Relaxed structures from a DFT study of interstitial H at the coincidence interface of Si-terminated CoSi2(111) with Si-terminated 3C-SiC(111)

They can include metastable forms and reference structures, such as a clean host or a free molecule. Learned potentials proposed many of the starting structures, and made any amorphous part.

A periodic cell (C52Co36HSi124), relaxed in r2SCAN with the first 53 atoms held:
213
Lattice="11.2757 0 0 -5.6379 9.765 0 0 0 22.6216" pbc="T T T"
Co 0.56 2.131 0.224
Co 3.724 2.077 0.18
Co 7.621 2.184 0.18
Co 5.58 5.506 0.18
Co -4.067 8.218 0.224
Co 3.518 9.182 0.224
Co -1.726 5.23 0.847
Co 1.977 5.653 0.847
Co -0.24 8.648 0.847
Si 2.005 0.775 1.145
Si 9.608 1.346 1.145
Si 5.312 7.645 1.145
Si 5.624 1.184 1.162
Si 0.259 4.25 1.183
Si 3.857 4.306 1.162
Si 7.444 4.276 1.162
Si -2.081 7.419 1.183
Si 1.834 7.861 1.183
Si 0.004 0 19.827
Si 6.062 1.487 19.945
Si 0.769 2.977 19.949
Si 3.901 3.776 19.945
Si 6.963 4.503 19.945
Si -3.438 7.615 19.949
Si 2.681 8.939 19.949
Si 2.999 0.852 20.002
Si 9.044 2.169 20.002
Si -1.332 5.279 19.962
Si 1.738 5.97 19.962
Si 4.882 6.745 20.002
Si -0.395 8.283 19.962
C -0.994 3.494 20.524
C 2.13 4.197 20.493
C -3.062 5.826 20.493
C 3.115 7.154 20.524
C -2.11 8.883 20.524
C 0.944 9.508 20.493
C 9.593 0.386 20.564
C 1.181 1.268 20.564
C 4.352 2.074 20.629
C 7.309 2.729 20.629
C 5.264 4.963 20.629
C 0.004 6.51 20.604
C 6.151 8.112 20.564
Si 5.642 3.255 22.177
Si 0.004 0 22.281
Si 2.08 3.745 22.298
Si -3.429 6.095 22.298
Si 1.361 9.69 22.298
Si -1.45 3.329 22.35
Si 3.486 6.842 22.35
Si -2.024 9.36 22.35
Si 0.004 6.51 22.529
Si 0.138 2.137 2.623
Si 3.729 2.141 2.608
Si 7.531 2.17 2.611
Si 5.602 5.449 2.605
Si -3.881 8.556 2.62
Si 3.692 8.823 2.624
Si 1.834 5.366 2.992
Si -1.968 5.454 2.989
Si 0.021 8.697 2.996
Co 1.911 0.965 3.405
Co 5.645 1.121 3.434
Co 9.453 1.182 3.407
Co -0.075 4.299 3.446
Co 3.749 4.301 3.423
Co 7.429 4.338 3.436
Co 1.902 7.579 3.448
Co 5.49 7.602 3.404
Co -1.922 7.639 3.461
Si 7.562 0.055 4.25
Si 1.869 3.161 4.241
Si 5.6 3.249 4.249
Si 3.761 0.022 4.315
Si 9.318 3.263 4.301
Si -0.033 6.504 4.308
Si 3.739 6.473 4.31
Si 7.398 6.535 4.253
Si 5.615 9.757 4.279
Si 1.833 1.043 5.755
Si 5.588 1.072 5.763
Si 9.392 1.085 5.756
Si -0.034 4.327 5.766
Si 7.478 4.332 5.757
Si 3.719 4.35 5.752
Si -1.931 7.582 5.772
Si 1.843 7.604 5.765
Si 5.57 7.607 5.75
Co 5.588 3.248 6.519
Co 1.845 3.255 6.518
Co 7.474 6.508 6.542
Co 1.841 9.757 6.539
Co 9.378 3.26 6.565
Co -0.037 6.507 6.563
Co 3.693 6.531 6.589
Co -1.933 9.72 6.589
Co 5.596 9.744 6.628
Si 3.72 2.147 7.245
Si 7.481 2.175 7.225
Si 5.581 5.418 7.233
Si -0.017 2.16 7.335
Si -1.917 5.419 7.337
Si 1.837 5.424 7.348
Si -0.04 8.672 7.348
Si -3.821 8.646 7.396
Si 3.7 8.701 7.4
Si 7.399 0.004 8.819
Si 5.561 3.245 8.792
Si 9.396 3.239 8.814
Si 1.885 3.304 8.782
Si 7.483 6.438 8.815
Si -0.047 6.519 8.809
Si -1.968 9.671 8.845
Si 3.658 6.576 8.854
Si 5.566 9.727 8.929
Co 7.472 2.18 9.444
Co 5.545 5.44 9.448
Co 3.68 2.104 9.48
Co 0.091 2.162 9.667
Co -1.866 5.377 9.739
Co 1.831 5.495 9.802
Co -0.13 8.622 9.786
Co -3.901 8.494 9.877
Co 3.589 8.814 9.861
Si 7.403 4.339 10.143
Si 0.001 4.378 10.087
Si 1.961 0.919 10.231
Si 5.613 1.114 10.154
Si 3.733 4.272 10.176
Si -1.965 7.51 10.199
Si 1.778 7.644 10.202
Si 9.354 1.268 10.253
Si 5.396 7.512 10.281
H 0.762 2.737 11.031
Si -1.336 5.295 12.265
Si 1.749 5.953 12.275
Si -3.447 7.617 12.345
Si -0.363 8.311 12.253
Si 2.724 8.953 12.325
Si 3.017 0.824 12.438
Si 6.086 1.493 12.443
Si 9.117 2.186 12.454
Si 3.928 3.781 12.468
Si 6.975 4.502 12.451
Si 4.844 6.765 12.471
Si 0.84 2.995 12.622
Si -5.595 9.76 12.601
C 0.012 6.517 12.92
C -0.903 3.519 13.021
C -3.034 5.816 12.993
C 3.076 7.204 13.012
C -2.12 8.829 12.993
C 0.955 9.505 12.986
C 9.583 0.46 13.107
C 4.348 2.029 13.063
C 7.394 2.736 13.059
C 2.17 4.241 13.057
C 5.25 5.011 13.075
C 6.122 8.031 13.119
C 1.298 1.267 13.151
Si 0.013 6.517 14.844
Si 7.387 2.743 14.95
Si -0.883 3.523 14.932
Si -3.013 5.786 14.905
Si 3.053 7.239 14.907
Si -2.13 8.787 14.897
Si 0.903 9.499 14.896
Si 9.554 0.477 14.982
Si 1.308 1.261 15.021
Si 4.349 2.014 14.955
Si 2.177 4.271 14.958
Si 5.237 5.013 14.961
Si 6.11 8.016 14.991
C 4.799 0.256 15.54
C 8.677 4.017 15.549
C 0.431 4.772 15.526
C -1.706 7.028 15.509
C 1.317 7.746 15.512
C 7.817 0.985 15.561
C -0.445 1.768 15.561
C 2.612 2.523 15.581
C 5.657 3.256 15.564
C 3.493 5.509 15.564
C 6.543 6.262 15.571
C 4.355 8.485 15.556
C -3.86 9.277 15.564
Si 4.772 0.255 17.448
Si -0.454 1.762 17.44
Si 5.65 3.255 17.449
Si 0.426 4.77 17.43
Si -1.709 7.025 17.419
Si 1.313 7.746 17.42
Si 4.356 8.485 17.435
Si -3.868 9.284 17.441
Si 7.805 0.969 17.453
Si 2.594 2.533 17.467
Si 8.684 3.997 17.454
Si 3.494 5.522 17.462
Si 6.553 6.267 17.46
C 0.011 0.001 17.976
C 0.833 3.015 18.05
C 2.626 8.972 18.047
C 3.033 0.797 18.084
C 6.066 1.499 18.06
C 9.084 2.219 18.082
C 3.922 3.775 18.065
C 6.96 4.495 18.062
C -1.299 5.272 18.058
C 1.739 6.002 18.059
C 4.831 6.754 18.086
C -3.428 7.545 18.05
C -0.412 8.264 18.056

A periodic cell (C52Co36HSi124), relaxed in r2SCAN with the first 53 atoms held:
213
Lattice="11.2757 0 0 -5.6379 9.765 0 0 0 22.6216" pbc="T T T"
Co 0.56 2.131 0.224
Co 3.724 2.077 0.18
Co 7.621 2.184 0.18
Co 5.58 5.506 0.18
Co -4.067 8.218 0.224
Co 3.518 9.182 0.224
Co -1.726 5.23 0.847
Co 1.977 5.653 0.847
Co -0.24 8.648 0.847
Si 2.005 0.775 1.145
Si 9.608 1.346 1.145
Si 5.312 7.645 1.145
Si 5.624 1.184 1.162
Si 0.259 4.25 1.183
Si 3.857 4.306 1.162
Si 7.444 4.276 1.162
Si -2.081 7.419 1.183
Si 1.834 7.861 1.183
Si 0.004 0 19.827
Si 6.062 1.487 19.945
Si 0.769 2.977 19.949
Si 3.901 3.776 19.945
Si 6.963 4.503 19.945
Si -3.438 7.615 19.949
Si 2.681 8.939 19.949
Si 2.999 0.852 20.002
Si 9.044 2.169 20.002
Si -1.332 5.279 19.962
Si 1.738 5.97 19.962
Si 4.882 6.745 20.002
Si -0.395 8.283 19.962
C -0.994 3.494 20.524
C 2.13 4.197 20.493
C -3.062 5.826 20.493
C 3.115 7.154 20.524
C -2.11 8.883 20.524
C 0.944 9.508 20.493
C 9.593 0.386 20.564
C 1.181 1.268 20.564
C 4.352 2.074 20.629
C 7.309 2.729 20.629
C 5.264 4.963 20.629
C 0.004 6.51 20.604
C 6.151 8.112 20.564
Si 5.642 3.255 22.177
Si 0.004 0 22.281
Si 2.08 3.745 22.298
Si -3.429 6.095 22.298
Si 1.361 9.69 22.298
Si -1.45 3.329 22.35
Si 3.486 6.842 22.35
Si -2.024 9.36 22.35
Si 0.004 6.51 22.529
Si 0.143 2.138 2.623
Si 3.733 2.142 2.609
Si 7.535 2.172 2.612
Si 5.606 5.451 2.609
Si -3.876 8.557 2.621
Si 3.696 8.826 2.625
Si 1.841 5.366 2.993
Si -1.959 5.456 2.991
Si 0.028 8.699 2.997
Co 1.915 0.967 3.409
Co 5.65 1.123 3.435
Co 9.457 1.186 3.409
Co 3.754 4.3 3.429
Co 7.439 4.341 3.442
Co 5.497 7.606 3.408
Co -0.067 4.299 3.45
Co -1.916 7.64 3.462
Co 1.908 7.58 3.45
Si 3.766 0.024 4.318
Si 7.568 0.058 4.252
Si 1.873 3.163 4.254
Si 5.609 3.252 4.253
Si 9.328 3.266 4.315
Si -0.025 6.505 4.312
Si 3.747 6.474 4.312
Si 7.406 6.538 4.261
Si 5.619 9.762 4.288
Si 1.839 1.047 5.758
Si 5.599 1.075 5.764
Si 9.401 1.095 5.757
Si -0.024 4.33 5.771
Si 7.492 4.339 5.768
Si 3.723 4.353 5.761
Si -1.92 7.584 5.775
Si 1.851 7.606 5.768
Si 5.58 7.616 5.755
Co 1.846 3.252 6.542
Co 5.599 3.252 6.522
Co 1.851 9.761 6.543
Co -1.88 3.265 6.584
Co -0.027 6.508 6.568
Co 3.705 6.537 6.588
Co 7.485 6.517 6.556
Co -1.923 9.724 6.593
Co 5.601 9.759 6.643
Si 3.731 2.153 7.235
Si 7.493 2.181 7.224
Si 5.591 5.423 7.238
Si -0.01 2.17 7.388
Si -1.904 5.425 7.359
Si 1.85 5.43 7.354
Si -3.813 8.654 7.395
Si -0.029 8.671 7.354
Si 3.704 8.701 7.392
Si 7.415 0.012 8.822
Si -1.842 3.26 8.846
Si 1.878 3.319 8.816
Si 5.58 3.253 8.794
Si -0.027 6.509 8.82
Si 7.496 6.458 8.835
Si -1.952 9.674 8.846
Si 3.682 6.588 8.852
Si 5.535 9.745 8.924
Co 7.501 2.191 9.436
Co 3.687 2.105 9.471
Co 5.566 5.446 9.456
Co 0.114 2.194 9.831
Co -1.831 5.389 9.768
Co 1.855 5.514 9.781
Co -0.117 8.633 9.79
Co -3.883 8.532 9.932
Co 3.607 8.828 9.88
Si 1.866 0.948 10.118
Si 7.429 4.348 10.149
Si 5.642 1.132 10.158
Si 3.749 4.277 10.167
Si 0.048 4.358 10.201
Si -1.946 7.522 10.199
Si 1.792 7.652 10.199
Si 9.358 1.279 10.278
Si 5.418 7.518 10.289
H 3.219 1.361 11.057
Si 0.776 2.966 12.336
Si -1.352 5.293 12.27
Si 1.746 5.942 12.267
Si -3.462 7.625 12.341
Si -0.35 8.3 12.258
Si 2.727 8.952 12.321
Si 6.082 1.491 12.454
Si 9.096 2.197 12.46
Si 3.912 3.778 12.468
Si 6.966 4.501 12.451
Si 4.838 6.758 12.469
Si 3.055 0.795 12.611
Si -5.598 9.746 12.574
C 0.01 6.511 12.922
C -0.919 3.513 13.007
C 2.134 4.206 12.998
C -3.048 5.824 12.993
C 3.071 7.2 13.007
C -2.108 8.805 13.017
C 0.958 9.503 12.989
C 9.589 0.463 13.094
C 1.301 1.264 13.087
C 4.36 2.034 13.107
C 7.378 2.737 13.067
C 5.24 5.005 13.073
C 6.11 8.028 13.12
Si 0.013 6.511 14.843
Si -0.879 3.52 14.903
Si 2.155 4.252 14.909
Si -3.019 5.783 14.905
Si 3.048 7.233 14.902
Si -2.127 8.772 14.924
Si 0.906 9.496 14.901
Si 9.557 0.477 14.974
Si 1.303 1.272 14.988
Si 4.357 2.021 14.987
Si 7.385 2.744 14.955
Si 5.228 5.011 14.961
Si 6.103 8.015 14.991
C -0.442 1.766 15.545
C 8.678 4.015 15.544
C 0.427 4.766 15.514
C 3.478 5.497 15.545
C -1.707 7.018 15.516
C 1.314 7.743 15.512
C 4.8 0.254 15.55
C 7.818 0.984 15.559
C 2.607 2.521 15.571
C 5.659 3.261 15.578
C 6.536 6.261 15.57
C 4.349 8.483 15.552
C -3.865 9.282 15.553
Si -0.452 1.761 17.43
Si 8.685 3.996 17.45
Si 0.426 4.766 17.421
Si -1.711 7.02 17.424
Si 1.312 7.744 17.42
Si 4.352 8.483 17.432
Si -3.872 9.287 17.435
Si 4.773 0.253 17.455
Si 7.807 0.968 17.452
Si 2.588 2.533 17.461
Si 5.651 3.258 17.457
Si 3.486 5.516 17.451
Si 6.55 6.266 17.459
C 0.008 0 17.973
C 0.831 3.014 18.047
C -3.431 7.547 18.047
C 2.625 8.971 18.047
C 3.031 0.797 18.082
C 6.067 1.499 18.061
C 9.086 2.219 18.078
C 3.918 3.773 18.062
C 6.961 4.496 18.064
C -1.298 5.269 18.057
C 1.736 5.999 18.056
C 4.825 6.75 18.081
C -0.413 8.261 18.058

A slab (C52Co36HSi124), relaxed in r2SCAN with the first 53 atoms held:
213
Lattice="11.2757 0 0 -5.6379 9.765 0 0 0 33.52" pbc="T T F"
Si 0.004 0 13.895
Si 6.061 1.487 14.012
Si 0.769 2.977 14.017
Si 3.901 3.776 14.012
Si 6.963 4.503 14.012
Si -1.332 5.278 14.03
Si 1.738 5.97 14.03
Si -3.438 7.615 14.017
Si -0.395 8.283 14.03
Si 2.681 8.939 14.017
Si 2.999 0.852 14.07
Si 9.044 2.168 14.07
Si 4.882 6.745 14.07
C 9.593 0.386 14.632
C 1.181 1.268 14.632
C -0.994 3.494 14.591
C 2.13 4.197 14.561
C -3.062 5.826 14.561
C 3.115 7.154 14.591
C 6.151 8.112 14.632
C -2.11 8.883 14.591
C 0.944 9.508 14.561
C 4.352 2.074 14.696
C 7.309 2.729 14.696
C 5.264 4.963 14.696
C 0.004 6.51 14.671
Si 5.642 3.255 16.244
Si 0.004 0 16.348
Si -1.45 3.329 16.417
Si 2.08 3.745 16.365
Si -3.429 6.095 16.365
Si 3.485 6.842 16.417
Si -2.024 9.36 16.417
Si 1.361 9.69 16.365
Si 0.004 6.51 16.596
Co 0.56 2.131 16.913
Co 3.724 2.077 16.869
Co 7.621 2.183 16.869
Co 5.58 5.505 16.869
Co -4.067 8.218 16.913
Co 3.518 9.182 16.913
Co -1.726 5.23 17.536
Co 1.977 5.653 17.536
Co -0.24 8.648 17.536
Si 2.005 0.775 17.835
Si 9.608 1.346 17.835
Si 5.312 7.645 17.835
Si 5.624 1.184 17.851
Si 0.259 4.25 17.872
Si 3.857 4.306 17.851
Si 7.444 4.276 17.851
Si -2.081 7.419 17.872
Si 1.834 7.861 17.872
H 0.007 -0.001 4.987
Si 0.004 -0.001 6.473
Si 3.033 0.751 6.509
Si 6.075 1.502 6.51
Si 9.112 2.25 6.507
Si 0.877 3.004 6.509
Si 3.915 3.759 6.512
Si 6.947 4.509 6.513
Si -1.297 5.26 6.5
Si 1.74 6.007 6.501
Si 4.779 6.761 6.511
Si -3.465 7.513 6.509
Si -0.427 8.264 6.499
Si 2.607 9.01 6.508
C 9.551 0.495 7.091
C 1.296 1.247 7.097
C 4.338 2.001 7.101
C 7.378 2.754 7.102
C -0.861 3.507 7.089
C 2.179 4.258 7.1
C 5.215 5.01 7.107
C -3.026 5.759 7.102
C 0.007 6.51 7.089
C 3.041 7.256 7.094
C 6.078 8.021 7.095
C -2.159 8.764 7.092
C 0.872 9.514 7.1
Si 9.54 0.495 8.991
Si 1.302 1.259 8.994
Si 4.335 2.005 9.006
Si 7.378 2.75 9.006
Si -0.864 3.506 8.992
Si 2.174 4.264 9.005
Si 5.215 5.011 9.009
Si -3.023 5.756 9.006
Si 0.006 6.51 8.994
Si 3.041 7.258 8.995
Si 6.084 8.011 8.993
Si -2.161 8.765 8.994
Si 0.867 9.51 9.004
C 4.768 0.251 9.622
C 7.806 0.991 9.614
C -0.442 1.755 9.597
C 2.599 2.513 9.615
C 5.642 3.254 9.614
C 8.683 3.999 9.622
C 0.435 4.761 9.608
C 3.479 5.515 9.624
C 6.523 6.262 9.616
C -1.724 7.013 9.61
C 1.305 7.757 9.61
C 4.345 8.502 9.598
C -3.89 9.273 9.598
Si 4.757 0.255 11.525
Si 7.802 0.972 11.513
Si -0.453 1.754 11.487
Si 2.585 2.526 11.514
Si 5.642 3.255 11.507
Si 8.683 3.988 11.524
Si 0.426 4.761 11.507
Si 3.487 5.522 11.525
Si 6.54 6.268 11.515
Si -1.721 7.02 11.508
Si 1.308 7.75 11.507
Si 4.352 8.493 11.487
Si -3.886 9.284 11.488
C 0.004 0 12.041
C 3.019 0.794 12.146
C 6.06 1.5 12.123
C 9.085 2.214 12.146
C 0.83 3.007 12.113
C 3.913 3.771 12.123
C 6.954 4.494 12.123
C -1.302 5.266 12.13
C 1.735 6.001 12.131
C 4.822 6.758 12.146
C -3.442 7.547 12.114
C -0.42 8.264 12.131
C 2.625 8.977 12.113
Si 0.162 2.14 19.316
Si 3.758 2.136 19.304
Si 7.551 2.181 19.304
Si 5.616 5.444 19.305
Si -3.858 8.556 19.317
Si 3.707 8.829 19.317
Si 1.871 5.362 19.683
Si -1.926 5.464 19.683
Si 0.061 8.702 19.683
Co 1.944 0.96 20.085
Co 5.683 1.135 20.127
Co 9.477 1.198 20.085
Co 3.784 4.278 20.126
Co 7.455 4.349 20.128
Co 5.504 7.603 20.085
Co -0.041 4.295 20.151
Co 1.94 7.578 20.15
Co -1.892 7.653 20.152
Si 0.003 -0.001 20.915
Si 7.594 0.061 20.937
Si 1.899 3.159 20.937
Si 7.429 6.542 20.938
Si 3.813 0.042 20.997
Si 5.64 3.254 20.97
Si 9.336 3.277 20.996
Si 3.772 6.443 20.995
Si 0.003 6.508 21.005
Si 1.894 1.055 22.445
Si 9.422 1.102 22.445
Si 5.617 7.599 22.446
Si 5.656 1.092 22.477
Si -0.001 4.327 22.486
Si 3.768 4.322 22.477
Si 7.509 4.342 22.479
Si -1.878 7.603 22.487
Si 1.897 7.591 22.485
Co 7.543 0 23.213
Co 1.879 3.233 23.212
Co -3.766 6.523 23.213
Co -5.631 9.762 23.217
Co 3.782 0.002 23.257
Co 5.644 3.252 23.254
Co 9.39 3.263 23.257
Co 0.006 6.507 23.252
Co 3.761 6.49 23.255
Si -0.002 2.167 24.03
Si 3.759 2.166 24.04
Si 7.527 2.163 24.04
Si 5.645 5.428 24.039
Si -3.748 8.684 24.032
Si 3.769 8.669 24.03
Si -1.881 5.436 24.054
Si 1.876 5.409 24.053
Si 0.022 8.675 24.054
Si 1.883 3.248 25.53
Si -3.754 6.51 25.531
Si 0.007 6.506 25.548
Si -5.632 9.762 25.533
Si 1.89 9.762 25.531
Si -1.874 3.257 25.554
Si 5.643 3.251 25.563
Si 3.759 6.504 25.553
Si -1.867 9.758 25.554
Co 0.008 2.164 26.316
Co 3.762 2.17 26.323
Co 7.521 2.163 26.324
Co -1.881 5.43 26.343
Co 1.883 5.41 26.342
Co 5.648 5.422 26.323
Co -3.755 8.676 26.317
Co 0.018 8.679 26.344
Co 3.766 8.68 26.316
Si 1.887 1.079 26.975
Si 5.642 1.081 26.991
Si 9.404 1.083 26.976
Si -0.003 4.334 26.996
Si 3.767 4.338 26.99
Si 7.524 4.335 26.991
Si -1.87 7.601 26.996
Si 1.893 7.585 26.996
Si 5.642 7.592 26.975

A slab (C52Co36HSi124, net moment 1 μB), relaxed in r2SCAN with the first 53 atoms held:
213
Lattice="11.2757 0 0 -5.6379 9.765 0 0 0 33.52" pbc="T T F"
Si 0.004 0 13.895
Si 6.061 1.487 14.012
Si 0.769 2.977 14.017
Si 3.901 3.776 14.012
Si 6.963 4.503 14.012
Si -1.332 5.278 14.03
Si 1.738 5.97 14.03
Si -3.438 7.615 14.017
Si -0.395 8.283 14.03
Si 2.681 8.939 14.017
Si 2.999 0.852 14.07
Si 9.044 2.168 14.07
Si 4.882 6.745 14.07
C 9.593 0.386 14.632
C 1.181 1.268 14.632
C -0.994 3.494 14.591
C 2.13 4.197 14.561
C -3.062 5.826 14.561
C 3.115 7.154 14.591
C 6.151 8.112 14.632
C -2.11 8.883 14.591
C 0.944 9.508 14.561
C 4.352 2.074 14.696
C 7.309 2.729 14.696
C 5.264 4.963 14.696
C 0.004 6.51 14.671
Si 5.642 3.255 16.244
Si 0.004 0 16.348
Si -1.45 3.329 16.417
Si 2.08 3.745 16.365
Si -3.429 6.095 16.365
Si 3.485 6.842 16.417
Si -2.024 9.36 16.417
Si 1.361 9.69 16.365
Si 0.004 6.51 16.596
Co 0.56 2.131 16.913
Co 3.724 2.077 16.869
Co 7.621 2.183 16.869
Co 5.58 5.505 16.869
Co -4.067 8.218 16.913
Co 3.518 9.182 16.913
Co -1.726 5.23 17.536
Co 1.977 5.653 17.536
Co -0.24 8.648 17.536
Si 2.005 0.775 17.835
Si 9.608 1.346 17.835
Si 5.312 7.645 17.835
Si 5.624 1.184 17.851
Si 0.259 4.25 17.872
Si 3.857 4.306 17.851
Si 7.444 4.276 17.851
Si -2.081 7.419 17.872
Si 1.834 7.861 17.872
Si 0 -0.001 6.504
Si 3.037 0.752 6.504
Si 6.074 1.502 6.512
Si 9.109 2.252 6.503
Si 0.878 3.01 6.504
Si 3.914 3.759 6.513
Si 6.946 4.509 6.514
Si -1.297 5.26 6.5
Si 1.74 6.007 6.501
Si 4.777 6.758 6.506
Si -3.462 7.508 6.505
Si -0.429 8.264 6.5
Si 2.599 9.009 6.505
C 9.538 0.496 7.092
C 1.301 1.254 7.091
C 4.338 2.002 7.103
C 7.377 2.755 7.103
C -0.861 3.506 7.087
C 2.179 4.26 7.102
C 5.214 5.01 7.108
C -3.026 5.757 7.105
C 0.006 6.51 7.09
C 3.041 7.257 7.092
C 6.081 8.011 7.093
C -2.161 8.764 7.091
C 0.868 9.514 7.103
Si 9.538 0.494 8.994
Si 1.3 1.259 8.994
Si 4.335 2.005 9.007
Si 7.377 2.75 9.007
Si -0.864 3.506 8.991
Si 2.174 4.265 9.006
Si 5.214 5.011 9.01
Si -3.023 5.756 9.007
Si 0.005 6.51 8.994
Si 3.04 7.258 8.994
Si 6.084 8.012 8.995
Si -2.161 8.765 8.994
Si 0.865 9.511 9.006
C 4.766 0.251 9.623
C 7.804 0.992 9.617
C -0.443 1.754 9.595
C 2.599 2.514 9.616
C 5.641 3.255 9.615
C 8.682 3.998 9.622
C 0.434 4.76 9.608
C 3.479 5.516 9.624
C 6.522 6.261 9.618
C -1.725 7.013 9.61
C 1.305 7.757 9.61
C 4.345 8.502 9.597
C -3.891 9.274 9.596
Si 4.756 0.255 11.525
Si 7.802 0.972 11.515
Si -0.453 1.754 11.487
Si 2.584 2.526 11.515
Si 5.642 3.255 11.507
Si 8.683 3.988 11.525
Si 0.425 4.761 11.507
Si 3.487 5.523 11.525
Si 6.54 6.268 11.516
Si -1.722 7.02 11.508
Si 1.308 7.75 11.508
Si 4.352 8.493 11.488
Si -3.887 9.284 11.487
C 0.004 0 12.04
C 3.018 0.794 12.146
C 6.059 1.5 12.123
C 9.085 2.214 12.146
C 0.829 3.007 12.113
C 3.913 3.772 12.123
C 6.954 4.494 12.123
C -1.302 5.266 12.13
C 1.734 6.001 12.13
C 4.822 6.758 12.146
C -3.442 7.547 12.114
C -0.42 8.264 12.131
C 2.625 8.977 12.113
Si 0.161 2.14 19.319
Si 3.758 2.136 19.303
Si 7.551 2.18 19.304
Si 5.617 5.445 19.303
Si -3.857 8.557 19.316
Si 3.706 8.829 19.317
Si 1.869 5.361 19.683
Si -1.923 5.465 19.684
Si 0.06 8.702 19.684
Co 1.945 0.96 20.086
Co 5.682 1.134 20.126
Co 9.474 1.196 20.088
Co 3.784 4.278 20.122
Co 7.457 4.35 20.124
Co 1.938 7.577 20.146
Co 5.505 7.604 20.082
Co -0.041 4.296 20.156
Co -1.892 7.654 20.152
Si 0.003 -0.001 20.914
Si 7.591 0.059 20.945
Si 1.9 3.158 20.937
Si 7.43 6.542 20.935
Si 3.812 0.042 21.004
Si 5.641 3.254 20.966
Si 9.336 3.277 20.998
Si 3.772 6.445 20.989
Si 0.002 6.51 21.011
Si 1.897 1.055 22.449
Si 5.618 7.6 22.441
Si 5.656 1.092 22.476
Si 9.417 1.101 22.451
Si -0.002 4.332 22.493
Si 3.769 4.322 22.472
Si 7.508 4.344 22.473
Si -1.877 7.606 22.487
Si 1.898 7.592 22.48
Co 1.88 3.235 23.21
Co 5.645 3.252 23.247
Co -3.764 6.524 23.209
Co 3.762 6.491 23.244
Co -5.633 9.762 23.213
Co 1.898 9.761 23.226
Co 3.787 0.001 23.266
Co 9.385 3.266 23.258
Co 0.007 6.517 23.261
Si -0.003 2.168 24.027
Si 3.761 2.168 24.042
Si 7.525 2.165 24.045
Si 5.646 5.427 24.029
Si -3.748 8.685 24.032
Si 3.769 8.668 24.033
Si -1.882 5.438 24.055
Si 1.878 5.412 24.052
Si 0.016 8.679 24.08
Si 1.881 3.256 25.528
Si 3.782 6.492 25.529
Si 7.514 6.511 25.524
Si 1.891 9.758 25.535
Si 5.637 9.761 25.529
Si -1.88 3.26 25.557
Si 5.641 3.259 25.552
Si 0.01 6.509 25.551
Si -1.858 9.755 25.564
Co 0.006 2.165 26.308
Co 3.756 2.173 26.327
Co 7.517 2.155 26.333
Co -1.875 5.436 26.348
Co 1.886 5.425 26.345
Co 5.653 5.42 26.314
Co -3.76 8.684 26.318
Co 3.757 8.671 26.322
Co 0.015 8.68 26.437
Si 1.876 1.087 26.975
Si 5.63 1.125 26.978
Si 9.412 1.082 26.972
Si 0.004 4.328 26.989
Si 3.769 4.342 26.994
Si 7.523 4.336 26.999
Si -1.915 7.589 26.982
Si 1.928 7.565 27
Si 5.642 7.59 26.981
H 0.638 8.322 27.855
